Relaxed structures from a DFT study of the I2 stacking fault on (0001) in a random wurtzite Zn0.917Mg0.083O alloy

They can include metastable forms and reference structures, such as a clean host or a free molecule. Learned potentials proposed many of the starting structures, and made any amorphous part.

The alloy (Mg6O72Zn66), relaxed in r2SCAN:
144
Lattice="9.7113 -5.6068 0 0 11.2136 0 1.6186 -0.9345 15.6466" pbc="T T T"
Zn 3.24 -1.864 0.315
Zn 6.46 -1.868 0.312
Zn 9.716 -1.864 0.315
Zn 1.627 0.936 0.317
Zn 4.856 0.926 0.316
Zn 8.091 0.93 0.31
Zn 3.239 3.737 0.316
Zn 6.475 3.729 0.307
Zn 9.706 3.733 0.309
Zn 1.618 6.543 0.312
Zn 4.849 6.547 0.306
Mg 8.08 6.535 0.296
O 8.096 -4.669 2.263
O 3.241 -1.868 2.289
O 6.476 -1.872 2.288
O 9.711 -1.876 2.291
O 1.613 0.94 2.294
O 4.859 0.93 2.29
O 8.094 0.937 2.286
O 3.232 3.734 2.291
O 6.472 3.737 2.285
O 9.711 3.744 2.287
O 1.618 6.546 2.287
O 4.854 6.54 2.285
Mg 9.7 -3.743 2.908
Zn 1.625 -0.931 2.917
Zn 4.861 -0.938 2.927
Zn 8.097 -0.932 2.916
Zn 3.242 1.858 2.924
Zn 6.476 1.869 2.919
Zn 9.711 1.876 2.916
Zn 1.612 4.68 2.919
Zn 4.852 4.67 2.916
Zn 8.086 4.683 2.912
Zn 3.239 7.477 2.919
Zn 6.479 7.466 2.915
O 6.477 -3.737 4.898
O 9.725 -3.73 4.88
O 1.622 -0.929 4.902
O 4.859 -0.934 4.907
O 8.095 -0.938 4.899
O 3.23 1.872 4.906
O 6.479 1.87 4.899
O 9.713 1.872 4.897
O 1.618 4.661 4.902
O 4.855 4.672 4.898
O 8.094 4.678 4.895
O 3.238 7.478 4.899
Zn 9.71 -5.594 5.527
Zn 8.106 -2.815 5.534
Zn 3.244 0.003 5.541
Zn 6.481 0.003 5.537
Zn 9.716 0.003 5.525
Mg 1.618 2.801 5.541
Zn 4.856 2.799 5.525
Zn 8.096 2.81 5.528
Zn 3.231 5.608 5.524
Zn 6.472 5.607 5.53
Zn 1.619 8.416 5.53
Zn 4.856 8.407 5.537
O 9.714 -5.604 7.509
O 4.867 -2.799 7.518
O 8.085 -2.798 7.517
O 3.239 0 7.528
O 6.477 -0.011 7.519
O 9.709 -0.004 7.509
O 1.619 2.802 7.506
O 4.856 2.808 7.509
O 8.095 2.809 7.51
O 3.234 5.603 7.508
O 6.476 5.612 7.511
O 1.616 8.408 7.511
Zn 8.099 -4.669 8.141
Zn 9.714 -1.876 8.145
Zn 4.87 0.943 8.142
Zn 8.091 0.94 8.134
Zn 3.234 3.735 8.149
Zn 6.475 3.744 8.138
Zn 9.713 3.743 8.144
Zn 1.615 6.537 8.139
Zn 4.848 6.542 8.135
Zn 3.238 9.331 8.141
Mg 6.476 -1.869 8.158
Zn 1.615 0.94 8.157
O 8.094 -4.672 10.12
O 3.237 -1.863 10.12
O 6.471 -1.868 10.124
O 9.709 -1.869 10.12
O 1.623 0.93 10.129
O 4.851 0.932 10.12
O 8.095 0.938 10.113
O 3.236 3.732 10.121
O 6.477 3.74 10.114
O 9.715 3.744 10.12
O 1.618 6.537 10.114
O 4.854 6.538 10.114
Mg 3.238 -0.001 10.74
Zn 9.71 0 10.748
Zn 4.864 2.802 10.743
Zn 8.096 2.807 10.744
Zn 3.236 5.602 10.745
Zn 6.473 5.607 10.746
Zn 1.624 8.405 10.741
Zn 9.71 -5.601 10.76
Zn 8.092 -2.804 10.758
Zn 6.476 0.012 10.751
Zn 1.612 2.8 10.75
Zn 4.846 8.403 10.752
O 9.717 -5.607 12.741
O 4.858 -2.8 12.727
O 8.086 -2.799 12.73
O 3.241 -0.002 12.709
O 6.472 -0.005 12.726
O 9.707 -0.004 12.724
O 1.622 2.799 12.728
O 4.857 2.805 12.721
O 8.09 2.805 12.72
O 3.233 5.605 12.72
O 6.471 5.61 12.722
O 1.618 8.406 12.719
Mg 6.471 -1.868 13.342
Zn 8.086 0.937 13.348
Zn 4.846 6.545 13.348
Zn 8.09 -4.667 13.353
Zn 9.713 -1.877 13.353
Zn 1.637 0.932 13.372
Zn 4.856 0.937 13.353
Zn 3.239 3.738 13.353
Zn 6.473 3.742 13.353
Zn 9.711 3.727 13.354
Zn 1.614 6.538 13.352
Zn 3.234 9.345 13.354
O 3.235 -1.868 15.33
O 6.47 -1.868 15.31
O 9.708 -1.874 15.33
O 1.612 0.929 15.348
O 4.859 0.934 15.329
O 8.09 0.928 15.326
O 3.24 3.739 15.329
O 6.475 3.738 15.329
O 9.708 3.738 15.329
O 1.617 6.538 15.327
O 4.851 6.545 15.326
O 8.091 6.54 15.329

The alloy (Mg6O72Zn66), relaxed in r2SCAN:
144
Lattice="9.7113 -5.6068 0 0 11.2136 0 -1.6186 -0.9345 15.6471" pbc="T T T"
Mg 8.082 -4.678 0.301
Zn 3.24 -1.865 0.314
Zn 6.461 -1.869 0.313
Zn 1.629 0.934 0.313
Zn 4.858 0.925 0.314
Zn 8.092 0.931 0.309
Zn 0.005 3.743 0.315
Zn 3.241 3.738 0.312
Zn 6.478 3.73 0.307
Zn 1.619 6.543 0.312
Zn 4.851 6.547 0.306
Zn -0.004 9.34 0.309
O 8.104 -4.665 2.269
O 3.243 -1.87 2.288
O 6.479 -1.872 2.289
O 1.621 0.933 2.289
O 4.862 0.93 2.288
O 8.095 0.939 2.285
O 0.001 3.729 2.292
O 3.235 3.735 2.287
O 6.476 3.74 2.286
O 1.619 6.544 2.287
O 4.855 6.54 2.284
O 0.001 9.351 2.288
Zn 6.479 -3.751 2.918
Zn 1.627 -0.935 2.919
Zn 4.862 -0.939 2.924
Zn 8.099 -0.927 2.916
Mg 0.007 1.862 2.91
Zn 3.242 1.862 2.915
Zn 6.477 1.872 2.917
Zn 1.614 4.675 2.914
Zn 4.853 4.671 2.914
Zn 8.09 4.686 2.917
Zn 0.001 7.483 2.917
Zn 3.239 7.475 2.921
O 6.485 -3.733 4.901
O 1.619 -0.932 4.903
O 4.856 -0.937 4.904
O 8.092 -0.945 4.9
O -0.013 1.874 4.882
O 3.236 1.869 4.898
O 6.474 1.872 4.898
O 1.615 4.671 4.897
O 4.854 4.674 4.896
O 8.096 4.68 4.9
O -0.002 7.478 4.898
O 3.235 7.477 4.901
Zn 4.861 -2.813 5.534
Mg 8.096 -2.804 5.542
Zn 0.005 0.013 5.541
Zn 3.239 0.004 5.538
Zn 6.479 0.002 5.525
Zn 1.609 2.796 5.525
Zn 4.854 2.806 5.529
Zn 8.092 2.81 5.529
Zn -0.007 5.609 5.524
Zn 3.233 5.606 5.53
Zn 6.47 5.61 5.527
Zn 1.613 8.41 5.537
O 4.847 -2.798 7.519
O 8.093 -2.805 7.506
O 0.001 0.002 7.526
O 3.239 -0.011 7.52
O 6.471 -0.004 7.51
O 1.617 2.808 7.508
O 4.856 2.808 7.511
O 8.089 2.802 7.511
O -0.004 5.604 7.509
O 3.237 5.612 7.511
O 6.476 5.609 7.51
O 1.629 8.416 7.519
Zn 6.475 -1.876 8.144
Zn 1.632 0.943 8.143
Zn 4.853 0.939 8.135
Zn 8.088 0.932 8.139
Zn -0.004 3.736 8.149
Zn 3.236 3.743 8.138
Zn 6.474 3.742 8.145
Zn 1.61 6.542 8.134
Zn 4.86 6.545 8.141
Zn -0.001 9.332 8.141
Zn 8.087 -4.667 8.157
Mg 3.238 -1.869 8.158
O 8.096 -4.677 10.129
O 3.234 -1.868 10.125
O 6.472 -1.869 10.12
O 1.613 0.932 10.121
O 4.858 0.938 10.114
O 8.091 0.931 10.115
O -0.002 3.733 10.122
O 3.239 3.74 10.114
O 6.477 3.743 10.121
O 1.616 6.538 10.113
O 4.856 6.542 10.12
O -0.001 9.351 10.119
Mg 0 -0.001 10.741
Zn 6.473 0 10.748
Zn 1.626 2.802 10.744
Zn 4.858 2.807 10.744
Zn 8.097 2.798 10.741
Zn -0.002 5.603 10.745
Zn 3.236 5.607 10.746
Zn 4.855 -2.804 10.758
Zn 8.086 -2.807 10.751
Zn 3.239 0.011 10.751
Zn 6.473 5.613 10.76
Zn 1.608 8.403 10.751
O 4.849 -2.799 12.73
O 8.096 -2.808 12.728
O 0.004 -0.002 12.71
O 3.236 -0.005 12.726
O 6.47 -0.004 12.724
O 1.62 2.805 12.722
O 4.853 2.805 12.72
O 8.092 2.799 12.719
O -0.004 5.605 12.72
O 3.234 5.611 12.722
O 6.48 5.607 12.741
O 1.621 8.414 12.727
Mg 3.234 -1.868 13.342
Zn 4.849 0.937 13.348
Zn 1.609 6.544 13.348
Zn 8.111 -4.675 13.372
Zn 6.476 -1.877 13.353
Zn 1.619 0.937 13.352
Zn 8.089 0.931 13.352
Zn 0.002 3.738 13.353
Zn 3.237 3.742 13.353
Zn 6.475 3.727 13.355
Zn 4.854 6.546 13.354
Zn -0.003 9.344 13.353
O 8.088 -4.678 15.349
O 3.234 -1.869 15.31
O 6.472 -1.874 15.331
O 1.624 0.934 15.328
O 4.855 0.93 15.326
O 8.092 0.932 15.327
O 0.003 3.739 15.329
O 3.24 3.739 15.329
O 6.473 3.74 15.33
O 1.615 6.544 15.325
O 4.856 6.539 15.331
O -0.001 9.343 15.329

The alloy (Mg6O72Zn66), relaxed in r2SCAN:
144
Lattice="9.7113 -5.6068 0 0 11.2136 0 0 1.8689 15.6465" pbc="T T T"
Zn 6.46 -1.868 0.31
Zn 1.628 0.937 0.316
Zn 4.856 0.927 0.316
Zn 8.092 0.931 0.312
Zn 0.005 3.745 0.316
Zn 3.241 3.738 0.313
Zn 6.477 3.729 0.307
Zn 9.707 3.733 0.307
Zn 1.618 6.542 0.315
Zn 4.85 6.547 0.305
Mg 8.082 6.537 0.299
Zn 3.24 9.349 0.313
O 6.474 -1.872 2.286
O 1.615 0.94 2.292
O 4.859 0.932 2.29
O 8.094 0.937 2.287
O 0.001 3.734 2.293
O 3.237 3.734 2.289
O 6.475 3.737 2.285
O 1.618 6.542 2.29
O 4.856 6.539 2.284
O 8.104 6.548 2.267
O 3.241 9.344 2.287
O 0 9.351 2.285
Zn 4.859 -0.937 2.923
Zn 8.092 -0.933 2.916
Mg -0.001 1.87 2.913
Zn 3.24 1.862 2.922
Zn 6.476 1.87 2.922
Zn 1.619 4.672 2.921
Zn 4.856 4.67 2.915
Zn 8.088 4.686 2.912
Zn 0 7.487 2.92
Zn 3.239 7.474 2.918
Zn 6.482 7.465 2.912
Zn 1.625 10.283 2.913
O 4.854 -0.934 4.903
O 8.101 -0.93 4.9
O 0.003 1.873 4.885
O 3.238 1.869 4.905
O 6.475 1.867 4.902
O 1.612 4.674 4.905
O 4.859 4.672 4.897
O 8.095 4.677 4.895
O -0.001 7.466 4.9
O 3.236 7.475 4.899
O 6.476 7.477 4.895
O 1.616 10.282 4.897
Zn 8.095 -2.802 5.529
Zn 3.232 -0.002 5.539
Zn 6.48 -0.008 5.534
Zn 1.619 2.804 5.543
Zn 4.858 2.807 5.538
Zn 8.098 2.808 5.524
Mg 0.001 5.606 5.533
Zn 3.237 5.601 5.525
Zn 6.476 5.609 5.53
Zn 1.613 8.413 5.524
Zn 4.856 8.409 5.53
Zn -0.001 11.223 5.534
O 8.095 -2.802 7.511
O 3.247 0.004 7.52
O 6.465 0.006 7.519
O 1.619 2.803 7.528
O 4.857 2.792 7.519
O 8.09 2.8 7.508
O 0 5.606 7.5
O 3.238 5.611 7.509
O 6.476 5.611 7.511
O 9.708 5.604 7.512
O 1.615 8.407 7.508
O 4.857 8.414 7.511
Zn 6.48 -1.865 8.14
Zn 1.618 0.921 8.144
Zn 8.095 0.927 8.142
Zn 3.25 3.746 8.142
Zn 6.472 3.742 8.135
Zn 9.707 3.733 8.139
Zn 1.615 6.538 8.147
Zn 4.856 6.546 8.139
Zn 8.093 6.545 8.146
Zn 3.23 9.344 8.135
Zn 9.706 -1.862 8.155
Mg 4.856 0.934 8.159
O 6.475 -1.868 10.12
O 1.618 0.94 10.121
O 4.852 0.936 10.126
O 8.091 0.934 10.118
O 0.004 3.734 10.128
O 3.231 3.736 10.12
O 6.477 3.741 10.114
O 9.71 3.734 10.115
O 1.617 6.536 10.12
O 4.858 6.543 10.115
O 8.096 6.547 10.122
O 3.235 9.341 10.114
Zn 9.705 -0.003 10.75
Mg 1.619 2.803 10.74
Zn 8.091 2.803 10.747
Zn 3.244 5.605 10.743
Zn 6.477 5.61 10.745
Zn 1.617 8.406 10.745
Zn 4.855 8.411 10.746
Zn 0.004 11.208 10.742
Zn 8.092 -2.796 10.76
Zn 3.227 -0.008 10.752
Zn 6.474 0 10.757
Zn 4.857 2.815 10.751
O 8.099 -2.803 12.741
O 3.239 0.004 12.727
O 6.468 0.005 12.73
O 1.622 2.802 12.709
O 4.854 2.799 12.726
O 8.088 2.8 12.723
O 0.003 5.603 12.727
O 3.238 5.609 12.72
O 6.472 5.608 12.72
O 1.614 8.408 12.72
O 4.853 8.414 12.722
O 0 11.209 12.721
Mg 4.853 0.936 13.341
Zn 6.468 3.74 13.348
Zn 3.227 9.348 13.348
Zn 6.473 -1.864 13.353
Zn 1.615 0.935 13.353
Zn 8.095 0.927 13.353
Zn 0.018 3.736 13.372
Zn 3.237 3.741 13.352
Zn 9.707 3.734 13.352
Zn 1.62 6.542 13.353
Zn 4.855 6.545 13.353
Zn 8.093 6.531 13.354
O 6.474 -1.87 15.33
O 9.706 -1.873 15.348
O 1.616 0.936 15.329
O 4.851 0.936 15.309
O 8.09 0.93 15.33
O 3.242 3.739 15.328
O 6.473 3.732 15.326
O 9.71 3.734 15.327
O 1.622 6.543 15.329
O 4.858 6.542 15.328
O 8.091 6.543 15.33
O 3.232 9.348 15.326

The alloy (Mg6O72Zn66), relaxed in r2SCAN:
144
Lattice="9.7113 -5.6068 0 0 11.2136 0 -1.6186 0.9345 15.6464" pbc="T T T"
Zn 3.241 -1.866 0.312
Zn 6.46 -1.869 0.31
Zn 1.628 0.935 0.314
Zn 4.857 0.925 0.315
Zn 8.091 0.931 0.308
Zn 0.004 3.744 0.325
Zn 3.24 3.738 0.314
Zn 6.477 3.729 0.304
Zn 1.618 6.542 0.311
Zn 4.85 6.547 0.303
Mg 8.081 6.535 0.298
Zn -0.005 9.339 0.309
O 8.1 -4.67 2.266
O 3.242 -1.871 2.286
O 6.475 -1.872 2.287
O 1.617 0.934 2.291
O 4.859 0.931 2.288
O 8.093 0.939 2.284
O 0 3.729 2.306
O 3.236 3.734 2.289
O 6.474 3.737 2.282
O 1.62 6.545 2.287
O 4.856 6.54 2.282
O 0 9.349 2.287
Zn 1.627 -0.936 2.914
Zn 4.859 -0.937 2.923
Zn 8.09 -0.927 2.915
Mg -0.002 1.855 2.909
Zn 3.239 1.861 2.918
Zn 6.474 1.871 2.917
Zn 1.621 4.679 2.918
Zn 4.855 4.671 2.913
Zn 8.087 4.681 2.911
Zn 0 7.48 2.916
Zn 3.241 7.475 2.917
Zn 6.482 7.464 2.912
O 6.48 -3.736 4.89
O 1.62 -0.933 4.893
O 4.852 -0.931 4.896
O 8.098 -0.937 4.893
O -0.001 1.88 4.875
O 3.233 1.869 4.895
O 6.473 1.873 4.892
O 1.613 4.669 4.895
O 4.859 4.675 4.889
O 8.095 4.676 4.889
O 0.001 7.474 4.892
O 3.241 7.477 4.892
Zn 8.106 -4.669 5.524
Zn 6.473 -1.863 5.518
Zn 1.602 0.939 5.528
Zn 4.856 0.941 5.53
Zn 8.088 0.932 5.518
Mg -0.001 3.736 5.517
Zn 3.239 3.744 5.516
Zn 6.478 3.743 5.522
Zn 1.624 6.538 5.518
Zn 4.863 6.544 5.521
Zn 0.001 9.343 5.519
Zn 3.236 9.342 5.531
O 8.094 -4.667 7.505
O 3.237 -1.857 7.512
O 6.471 -1.867 7.503
O 1.626 0.932 7.51
O 4.846 0.931 7.51
O 8.095 0.934 7.501
O -0.003 3.736 7.487
O 3.237 3.736 7.501
O 6.478 3.743 7.503
O 1.618 6.537 7.501
O 4.857 6.541 7.502
O 0.003 9.346 7.501
Zn 8.089 -2.794 8.146
Zn 0.001 0.001 8.136
Mg 3.236 0.002 8.15
Zn 6.473 0.007 8.13
Zn 1.613 2.807 8.138
Zn 4.862 2.804 8.129
Zn 8.096 2.803 8.132
Zn -0.001 5.599 8.138
Zn 3.238 5.605 8.132
Zn 6.477 5.612 8.138
Zn 1.623 8.405 8.129
Zn 4.852 8.409 8.133
O 4.857 -2.803 10.119
O 8.101 -2.809 10.125
O 0 0.011 10.12
O 3.233 0.002 10.121
O 6.473 0 10.115
O 1.608 2.799 10.12
O 4.858 2.807 10.113
O 8.092 2.8 10.113
O -0.001 5.601 10.117
O 3.239 5.608 10.114
O 6.478 5.613 10.12
O 1.617 8.407 10.113
Zn 8.086 -0.938 10.746
Zn 3.237 1.882 10.749
Zn 6.473 1.868 10.747
Zn 1.625 4.67 10.742
Zn 4.86 4.676 10.743
Zn 8.099 4.668 10.739
Zn -0.001 7.47 10.743
Zn 3.237 7.476 10.746
Zn 6.475 -3.73 10.757
Zn 4.856 -0.934 10.755
Mg -0.001 1.869 10.758
Zn 1.608 10.273 10.75
O 6.481 -3.737 12.739
O 1.62 -0.931 12.725
O 4.85 -0.929 12.728
O 8.096 -0.939 12.725
O 0.003 1.868 12.722
O 3.234 1.864 12.724
O 6.47 1.864 12.723
O 1.619 4.674 12.72
O 4.853 4.674 12.719
O 8.093 4.668 12.718
O -0.004 7.472 12.719
O 3.234 7.48 12.722
Mg 3.234 0.001 13.34
Zn 4.849 2.806 13.346
Zn 8.088 2.799 13.35
Zn 1.609 8.413 13.346
Zn 4.854 -2.798 13.351
Zn 8.108 -2.803 13.377
Zn 6.477 -0.009 13.353
Zn 1.621 2.808 13.355
Zn 0.001 5.606 13.354
Zn 3.236 5.611 13.351
Zn 6.475 5.597 13.352
Zn -0.004 11.21 13.356
O 3.233 0 15.308
O 6.473 -0.006 15.332
O 1.623 2.804 15.33
O 4.854 2.797 15.323
O 8.091 2.8 15.325
O 0.001 5.606 15.33
O 3.239 5.607 15.327
O 6.473 5.608 15.328
O 1.614 8.413 15.323
O 4.856 8.409 15.328
O -0.002 11.212 15.331
O 8.086 -2.807 15.353

The alloy (Mg6O72Zn66), relaxed in r2SCAN:
144
Lattice="9.7113 -5.6068 0 0 11.2136 0 0 -1.8689 15.6465" pbc="T T T"
Mg 8.08 -4.679 0.299
Zn 3.241 -1.866 0.312
Zn 6.46 -1.869 0.311
Zn 1.627 0.934 0.313
Zn 4.857 0.925 0.315
Zn 8.092 0.931 0.308
Zn 0.004 3.744 0.326
Zn 3.241 3.739 0.313
Zn 6.476 3.729 0.304
Zn 9.706 3.732 0.308
Zn 1.619 6.543 0.312
Zn 4.85 6.547 0.304
O 8.099 -4.67 2.266
O 3.243 -1.871 2.286
O 6.475 -1.873 2.287
O 1.616 0.934 2.29
O 4.859 0.93 2.288
O 8.093 0.939 2.284
O 0.001 3.729 2.306
O 3.237 3.735 2.288
O 6.473 3.737 2.282
O 1.621 6.547 2.287
O 4.856 6.54 2.283
O -0.001 9.348 2.286
Mg 9.709 -3.751 2.909
Zn 6.481 -3.749 2.915
Zn 1.626 -0.937 2.911
Zn 4.86 -0.939 2.923
Zn 8.09 -0.927 2.916
Zn 3.239 1.861 2.914
Zn 6.474 1.871 2.916
Zn 1.621 4.68 2.917
Zn 4.855 4.672 2.913
Zn 8.086 4.681 2.912
Zn 0 7.481 2.917
Zn 3.242 7.476 2.92
O 6.479 -3.735 4.892
O 1.617 -0.934 4.89
O 4.853 -0.934 4.896
O 8.099 -0.935 4.894
O -0.001 1.88 4.875
O 3.232 1.869 4.892
O 6.472 1.871 4.892
O 1.615 4.672 4.894
O 4.859 4.675 4.89
O 8.094 4.675 4.889
O 0.001 7.475 4.892
O 3.243 7.48 4.895
Zn 8.105 -4.669 5.523
Zn 3.231 -1.864 5.533
Zn 6.478 -1.86 5.524
Zn 1.605 0.936 5.521
Zn 4.851 0.937 5.522
Zn 8.089 0.934 5.519
Mg 0.002 3.737 5.513
Zn 3.239 3.743 5.515
Zn 6.477 3.74 5.522
Zn 1.626 6.541 5.519
Zn 4.862 6.54 5.529
Zn -0.001 9.344 5.522
O 8.09 -4.668 7.504
O 3.245 -1.873 7.512
O 6.466 -1.874 7.508
O 1.614 0.934 7.503
O 4.857 0.933 7.503
O 8.097 0.937 7.502
O 0.002 3.739 7.484
O 3.236 3.735 7.5
O 6.475 3.738 7.503
O 1.621 6.541 7.503
O 4.857 6.553 7.51
O 0 9.348 7.503
Zn 9.703 -5.602 8.144
Mg 4.856 -2.801 8.149
Zn 8.098 -2.792 8.135
Zn 3.235 0.002 8.134
Zn 6.481 -0.002 8.129
Zn 1.613 2.805 8.138
Zn 4.856 2.802 8.132
Zn 8.095 2.805 8.138
Zn 0.003 5.602 8.135
Zn 3.243 5.602 8.129
Zn 6.471 5.606 8.134
Zn 1.618 8.41 8.135
O 4.853 -2.802 10.121
O 8.092 -2.803 10.116
O 0.007 -0.006 10.124
O 3.226 -0.004 10.119
O 6.476 0.003 10.114
O 1.617 2.799 10.117
O 4.857 2.806 10.114
O 8.096 2.809 10.12
O -0.001 5.603 10.115
O 3.236 5.604 10.113
O 6.476 5.608 10.119
O 1.618 8.421 10.119
Zn 9.705 -3.743 10.747
Zn 4.855 -0.922 10.748
Zn 8.091 -0.935 10.749
Zn 3.243 1.866 10.74
Zn 6.477 1.872 10.743
Zn 1.618 4.667 10.744
Zn 4.856 4.673 10.746
Zn 0.006 7.471 10.739
Zn 3.226 7.47 10.749
Zn 6.475 -3.737 10.756
Mg 1.618 -0.934 10.757
Zn 8.094 4.68 10.757
O 6.469 -3.733 12.728
O 1.621 -0.936 12.721
O 4.853 -0.94 12.724
O 8.089 -0.94 12.724
O 0.003 1.864 12.725
O 3.237 1.871 12.719
O 6.472 1.87 12.719
O 1.615 4.669 12.72
O 4.853 4.676 12.721
O 8.1 4.673 12.739
O 0 7.471 12.718
O 3.239 7.479 12.725
Mg 4.853 -2.802 13.34
Zn 6.467 0.002 13.346
Zn 3.228 5.609 13.346
Zn 8.096 -2.813 13.354
Zn 0.015 0 13.377
Zn 3.239 0.004 13.354
Zn 9.707 -0.004 13.35
Zn 1.619 2.803 13.354
Zn 4.854 2.807 13.351
Zn 8.093 2.793 13.352
Zn 6.473 5.612 13.351
Zn 1.615 8.407 13.355
O 4.852 -2.804 15.307
O 8.092 -2.809 15.332
O 3.242 0 15.33
O 6.472 -0.006 15.324
O 9.71 -0.004 15.326
O 1.62 2.803 15.331
O 4.857 2.804 15.326
O 8.091 2.804 15.328
O 3.233 5.609 15.323
O 6.474 5.605 15.328
O 1.616 8.408 15.33
O 9.704 -5.61 15.354

The alloy (Mg6O72Zn66), relaxed in r2SCAN:
144
Lattice="9.7113 -5.6068 0 0 11.2136 0 1.6186 0.9345 15.6465" pbc="T T T"
Zn 6.461 -1.869 0.311
Zn 9.716 -1.863 0.326
Zn 1.628 0.935 0.313
Zn 4.857 0.925 0.315
Zn 8.091 0.931 0.309
Zn 3.24 3.738 0.313
Zn 6.476 3.728 0.305
Zn 9.706 3.732 0.308
Zn 1.618 6.543 0.311
Zn 4.85 6.547 0.303
Mg 8.081 6.534 0.299
Zn 3.241 9.348 0.312
O 6.476 -1.872 2.287
O 9.711 -1.877 2.307
O 1.616 0.935 2.29
O 4.859 0.931 2.288
O 8.093 0.938 2.285
O 3.236 3.735 2.288
O 6.473 3.736 2.283
O 9.711 3.741 2.286
O 1.62 6.546 2.287
O 4.857 6.54 2.282
O 8.1 6.543 2.266
O 3.244 9.344 2.286
Mg 9.709 -3.751 2.909
Zn 4.861 -0.937 2.923
Zn 8.09 -0.927 2.919
Zn 3.239 1.862 2.915
Zn 6.474 1.87 2.92
Zn 9.711 1.873 2.917
Zn 1.621 4.68 2.918
Zn 4.855 4.671 2.913
Zn 8.086 4.68 2.911
Zn 3.242 7.476 2.916
Zn 6.482 7.465 2.912
Zn 1.626 10.278 2.911
O 9.711 -3.727 4.875
O 4.856 -0.931 4.897
O 8.097 -0.936 4.896
O 3.233 1.871 4.892
O 6.471 1.869 4.895
O 9.712 1.867 4.893
O 1.613 4.671 4.895
O 4.858 4.674 4.889
O 8.094 4.673 4.889
O 3.242 7.479 4.891
O 6.48 7.476 4.89
O 1.619 10.281 4.889
Zn 6.475 -1.868 5.525
Mg 9.711 -1.87 5.516
Zn 1.606 0.937 5.522
Zn 4.847 0.941 5.532
Zn 8.091 0.934 5.526
Zn 3.238 3.744 5.519
Zn 6.476 3.739 5.522
Zn 9.712 3.737 5.519
Zn 1.626 6.54 5.518
Zn 4.861 6.543 5.52
Zn 8.107 6.542 5.522
Zn 3.236 9.348 5.523
O 6.476 -1.859 7.509
O 9.707 -1.866 7.487
O 1.618 0.94 7.504
O 4.864 0.931 7.512
O 8.083 0.929 7.509
O 3.233 3.736 7.503
O 6.476 3.737 7.503
O 9.714 3.742 7.501
O 1.619 6.542 7.501
O 4.857 6.539 7.501
O 8.095 6.543 7.503
O 3.24 9.346 7.504
Zn 8.093 -2.802 8.138
Zn 3.236 0.003 8.134
Zn 9.711 0.001 8.133
Zn 1.605 2.812 8.146
Zn 4.854 2.805 8.135
Zn 8.1 2.801 8.129
Zn 3.237 5.605 8.134
Zn 6.477 5.606 8.132
Zn 9.714 5.61 8.14
Zn 1.62 8.41 8.133
Zn 4.862 8.407 8.128
Mg 6.473 0 8.15
O 8.094 -2.802 10.12
O 3.236 0.012 10.119
O 6.471 0.002 10.121
O 9.709 -0.001 10.115
O 1.625 2.798 10.124
O 4.845 2.799 10.119
O 8.095 2.806 10.113
O 3.236 5.602 10.116
O 6.476 5.609 10.114
O 9.715 5.612 10.121
O 1.618 8.407 10.114
O 4.854 8.407 10.113
Zn 4.844 -0.94 10.749
Zn 6.473 1.881 10.749
Zn 9.71 1.868 10.747
Zn 1.613 4.669 10.746
Zn 4.862 4.67 10.74
Zn 8.096 4.675 10.743
Zn 3.236 7.471 10.742
Zn 6.473 7.476 10.746
Zn 1.625 10.275 10.74
Zn 9.713 -3.731 10.759
Zn 8.093 -0.934 10.757
Mg 3.236 1.87 10.756
O 9.718 -3.737 12.74
O 4.858 -0.93 12.725
O 8.087 -0.929 12.729
O 3.24 1.868 12.721
O 6.472 1.864 12.724
O 9.707 1.864 12.723
O 1.622 4.667 12.725
O 4.856 4.675 12.719
O 8.09 4.673 12.719
O 3.233 7.473 12.719
O 6.472 7.48 12.722
O 1.619 10.275 12.718
Mg 6.472 0.001 13.34
Zn 8.087 2.806 13.346
Zn 1.615 8.406 13.349
Zn 4.846 8.413 13.346
Zn 8.092 -2.798 13.352
Zn 3.234 -0.003 13.355
Zn 9.715 -0.009 13.354
Zn 1.634 2.804 13.377
Zn 4.858 2.808 13.354
Zn 3.238 5.607 13.353
Zn 6.473 5.61 13.351
Zn 9.712 5.596 13.353
O 8.093 -2.805 15.329
O 3.235 -0.002 15.331
O 6.471 0 15.308
O 9.711 -0.006 15.332
O 4.861 2.804 15.329
O 8.091 2.797 15.323
O 3.238 5.607 15.33
O 6.476 5.607 15.327
O 9.709 5.607 15.328
O 1.617 8.406 15.325
O 4.851 8.413 15.324
O 1.612 2.8 15.354
